Relaxed surfaces of AgS2K5 (I4/mcm)

Miller indices refer to the conventional cell with roughly a = 8.7 Å, c = 14.7 Å. A slab's termination, or an adsorbate's site, needn't be the most stable one. Unless it was free, the lattice is the bulk crystal's, which may come from another functional.

A (001) slab (4 Ag, 20 K and 8 S atoms), relaxed in r2SCAN:
32
Lattice="8.8444 0 0 0 8.8444 0 0 0 30.3977" pbc="T T F"
Ag 0 0 8.046
K 5.796 1.112 9.704
K 1.112 3.048 9.704
K 7.733 5.796 9.704
K 3.048 7.733 9.704
K 0 0 11.535
S 3.029 1.469 11.456
S 7.376 3.029 11.456
S 1.469 5.815 11.456
S 5.815 7.376 11.456
K 4.422 4.422 11.593
K 5.674 1.248 13.182
K 1.248 3.17 13.182
K 7.596 5.674 13.182
K 3.17 7.596 13.182
Ag 0 0 15.168
Ag 4.422 4.422 15.229
K 3.174 1.252 17.216
K 7.593 3.174 17.216
K 1.252 5.67 17.216
K 5.67 7.593 17.216
K 0 0 18.805
S 5.891 1.393 18.942
S 1.393 2.954 18.942
K 4.422 4.422 18.862
S 7.452 5.891 18.942
S 2.954 7.452 18.942
K 3.31 1.374 20.693
K 7.471 3.31 20.693
K 1.374 5.534 20.693
K 5.534 7.471 20.693
Ag 4.422 4.422 22.352

A (001) slab (4 Ag, 20 K and 8 S atoms), relaxed in r2SCAN with the first 12 atoms held:
32
Lattice="8.8444 0 0 0 8.8444 0 0 0 28.42" pbc="T T F"
Ag 0 0 13.221
Ag 4.422 4.422 13.221
K 5.684 1.261 15.199
K 1.261 3.161 15.199
K 7.583 5.684 15.199
K 3.161 7.583 15.199
K 0 0 16.931
S 3.005 1.417 16.931
S 7.427 3.005 16.931
K 4.422 4.422 16.931
S 1.417 5.84 16.931
S 5.84 7.427 16.931
K 3.217 1.205 7.876
K 7.639 3.217 7.876
K 1.205 5.627 7.876
K 5.627 7.639 7.876
S 5.861 1.439 9.496
S 1.439 2.983 9.496
S 7.406 5.861 9.496
S 2.983 7.406 9.496
K 0 0 9.76
K 4.422 4.422 9.76
K 3.142 1.28 11.374
K 7.564 3.142 11.374
K 1.28 5.703 11.374
K 5.703 7.564 11.374
K 5.702 1.28 18.799
K 1.28 3.143 18.799
K 7.565 5.702 18.799
K 3.143 7.565 18.799
Ag 0 0 20.319
Ag 4.422 4.422 20.319

A (103) slab (6 Ag, 30 K and 12 S atoms), relaxed in r2SCAN with the first 18 atoms held:
48
Lattice="8.8444 0 0 -4.4222 15.2001 0 0 0 28.3269" pbc="T T F"
K 5.684 9.188 11.913
Ag 4.422 12.912 12.097
K 1.261 1.436 12.28
S 1.417 4.619 12.484
K 3.161 6.986 13.145
K 4.422 3.382 13.176
K 1.261 14.979 13.207
S 7.427 2.145 13.868
K -1.261 5.329 14.072
Ag 0 9.053 14.255
K -1.261 12.777 14.439
S 3.005 0.76 14.643
K 1.261 3.127 15.303
K 4.422 14.723 15.334
K 3.161 11.119 15.366
S 1.417 13.486 16.026
K 5.684 1.469 16.23
Ag 4.422 5.193 16.414
K 1.077 9.421 7.857
Ag -0.209 5.26 8.074
K 6.898 0.049 8.33
S 1.972 12.423 8.278
K -0.906 12.898 8.786
K 5.833 7.374 8.979
K 4.489 10.976 9.028
S -1.4 9.977 9.633
K 3.074 5.269 10.003
Ag 4.274 1.219 10.173
S 3.005 8.467 10.235
K 7.589 3.7 11.018
K 0.066 7.272 10.953
K 1.35 10.943 10.978
S 5.804 6.043 11.833
K 5.786 8.886 16.504
S -2.941 12.063 16.9
K -1.264 14.513 17.332
K 1.248 7.288 17.44
K 0.04 10.79 17.391
K 3.265 12.918 18.355
Ag -0.084 1.409 18.489
S 2.881 9.744 18.453
K 2.785 3.197 19.043
S -1.48 8.165 18.995
K 4.404 7.115 19.385
K 5.619 10.578 19.559
K -0.976 5.156 19.666
S 1.887 5.664 20.128
K 1.036 8.499 20.695

A (114) slab (8 Ag, 40 K and 16 S atoms), relaxed in r2SCAN with the first 20 atoms held:
64
Lattice="12.5079 0 0 6.2539 14.5426 0 0 0 28.3217" pbc="T T F"
K 15.635 7.841 11.986
S 5.131 10.259 12.566
S 13.63 10.259 12.566
K 15.635 12.677 13.145
K 9.381 5.531 13.357
S 9.381 8.535 13.588
K 7.597 11.142 14.055
K 11.165 11.142 14.055
Ag 6.254 0.298 14.161
Ag 12.508 0.298 14.161
K 6.254 7.569 14.161
K 12.508 7.569 14.161
K 4.911 3.997 14.267
K 13.851 3.997 14.267
S 3.127 6.604 14.733
K 15.635 9.608 14.965
K 9.381 2.462 15.177
S 7.376 4.88 15.756
S 11.385 4.88 15.756
K 9.381 7.298 16.335
K 7.899 0.442 7.763
Ag 6.302 11.235 7.999
K 11.382 0.164 8.058
K 12.433 3.853 8.188
S 9.654 2.876 8.335
K 9.187 13.437 8.663
K 8.65 5.527 8.868
K 3.796 3.039 8.984
S 5.36 0.622 9.239
S 1.236 1.448 9.558
K 15.864 10.907 10.143
S 15.729 13.921 10.404
K 7.601 1.938 10.73
Ag 11.848 5.947 10.792
K 11.159 1.993 11.025
K 7.59 9.498 10.99
Ag 6.006 5.389 11.057
K 11.09 9.375 11.14
K 12.584 12.919 11.054
K 6.344 13.024 11.089
S 9.395 12.036 11.52
K 3.343 0.514 11.725
K 3.098 0.115 16.459
S 3.045 3.141 16.872
K 12.556 2.132 17.228
K 13.903 5.809 17.158
K 6.278 2.201 17.254
Ag 12.402 9.43 17.309
K 4.942 5.678 17.38
K 14.078 13.071 17.42
K 17.548 13.166 17.376
Ag 5.785 9.439 17.454
S 9.546 1.226 17.914
K 9.21 4.238 18.17
S 11.588 14.109 18.48
K 9.848 11.923 19.101
S 7.452 13.889 19.053
K 15.012 9.609 19.465
K 3.387 1.599 19.622
S 15.844 12.298 20.03
K 7.599 0.257 20.315
K 6.14 11.386 20.314
K 11.153 0.354 20.386
Ag 6.35 3.859 20.382
